Relaxed structures from a DFT study of these cases:
- TaCl5 adsorbed on a full inhibitor layer of (dimethylamino)trimethylsilane (bound by SiMe3(NMe2) + H* → SiC3H9* + C2H7N; 0.7 per nm²) on methylated amorphous SiO2 (a model of SiOCH), with 2.8 Si-CH3 and 1.4 OH per nm²
- the reaction O-[C3H9Si]* + TaCl5 → O-TaCl4* + [C3H9Si]Cl at a full inhibitor layer of (dimethylamino)trimethylsilane (bound by SiMe3(NMe2) + H* → SiC3H9* + C2H7N; 0.7 per nm²) on methylated amorphous SiO2 (a model of SiOCH), with 2.8 Si-CH3 and 1.4 OH per nm²
- the reaction O-H* + TaCl5 → O-TaCl4* + HCl at a full inhibitor layer of (dimethylamino)trimethylsilane (bound by SiMe3(NMe2) + H* → SiC3H9* + C2H7N; 0.7 per nm²) on methylated amorphous SiO2 (a model of SiOCH), with 2.8 Si-CH3 and 1.4 OH per nm²

They can include metastable forms and reference structures, such as a clean host or a free molecule. Learned potentials proposed many of the starting structures, and made any amorphous part.

A slab (C4Cl4H19O56Si29Ta), relaxed in r2SCAN+rVV10 with the first 34 atoms held:
113
Lattice="12.0481 0 0 -0.1842 12.0409 0 0 0 27.5" pbc="T T F"
H 6.495 8.504 6
H 1.397 2.37 6.221
H 5.891 4.253 6.189
H 11.44 11.547 6.235
O 0.269 11.591 6.618
O 0.771 2.226 6.933
O 8.161 3.645 7.092
H 10.633 4.226 7.212
Si 6.606 3.958 7.436
Si 6.571 8.685 7.449
Si 0.771 0.764 7.654
O 7.192 10.182 7.743
H 2.94 4.14 7.884
Si 9.444 3.98 8.027
O 5.941 2.668 8.148
O 7.549 7.546 8.092
O 5.076 8.57 8.086
O 2.237 0.405 8.21
O 6.488 5.182 8.481
O 9.145 0.083 8.704
O 11.695 0.874 8.784
O 9.067 5.368 8.81
O 3.884 10.753 8.875
O 9.703 2.679 8.951
Si 7.654 6.183 8.968
Si 7.948 10.878 9
Si 3.326 0.06 9.347
Si 10.2 1.178 9.301
Si 4.285 9.267 9.312
O 8.806 9.659 9.647
O 2.968 8.441 9.835
O 6.863 11.426 10.101
O 5.329 9.28 10.562
O 2.308 11.819 10.685
Si 3.016 4.299 9.331
O 3.008 5.893 9.471
O 4.472 1.165 9.661
Si 5.365 2.515 9.669
O 4.386 3.748 9.989
O 1.805 3.593 10.149
O 7.309 6.462 10.517
Si 2.85 7.025 10.584
O 6.534 2.622 10.811
O 10.329 1.092 10.903
Si 9.207 9.479 11.21
O 1.409 6.794 11.296
O 11.73 3.273 11.54
O 10.689 10.023 11.471
O 4.139 7.033 11.582
Si 1.305 3.317 11.667
O 9.022 7.968 11.719
Si 7.096 11.466 11.715
Si 10.467 2.35 11.91
O 9.036 3.162 11.861
Si 4.97 8.403 11.921
Si 7.577 2.412 12.037
Si 7.676 7.092 11.954
Si 2.013 0.292 12.136
O 7.94 0.847 12.065
O 8.19 10.358 12.095
O 1.962 1.926 12.214
O 0.323 11.825 12.346
O 6.412 7.969 12.516
O 1.697 4.574 12.642
O 5.872 11.261 12.747
Si 1.165 6.12 12.76
Si 11.445 10.59 12.777
O 3.978 9.246 12.872
O 8.004 5.966 13.039
O 0.266 9.34 13.299
O 2.753 11.613 13.251
O 10.757 1.824 13.401
O 11.707 6.115 13.368
O 7.079 2.759 13.541
H 9.203 3.897 13.729
O 1.938 7.169 13.747
O 10.398 11.232 13.869
Si 3.358 10.28 13.964
Si 10.287 0.689 14.437
Si 1.139 8.471 14.36
Si 5.968 11.242 14.415
O 9.171 4.274 14.618
Si 8.505 5.771 14.581
H 7.056 9.112 14.743
H 8.281 10.371 14.72
O 8.775 1.009 14.844
O 6.224 0.728 14.924
Si 7.368 1.869 14.917
Si 11.308 6.469 14.949
O 2.262 9.503 14.881
O 9.718 6.801 14.96
O 4.537 10.707 14.953
C 7.279 10.132 15.062
H 6.239 5.451 15.447
O 0.07 7.84 15.394
C 7.107 6.045 15.737
H 6.818 7.097 15.709
O 11.226 0.863 15.767
H 11.404 4.159 15.777
H 0.871 5.029 16.086
C 11.829 5.115 16.079
H 7.26 10.162 16.154
Cl 2.119 0.941 16.321
C 7.243 2.762 16.509
H 6.318 3.335 16.576
H 8.088 3.415 16.703
H 7.369 5.803 16.767
H 11.514 5.328 17.103
H 7.211 1.996 17.288
Ta 0.059 0.61 17.361
Cl 0.459 10.513 17.868
Cl 10.059 0.316 18.455
Cl 0.479 2.409 18.711
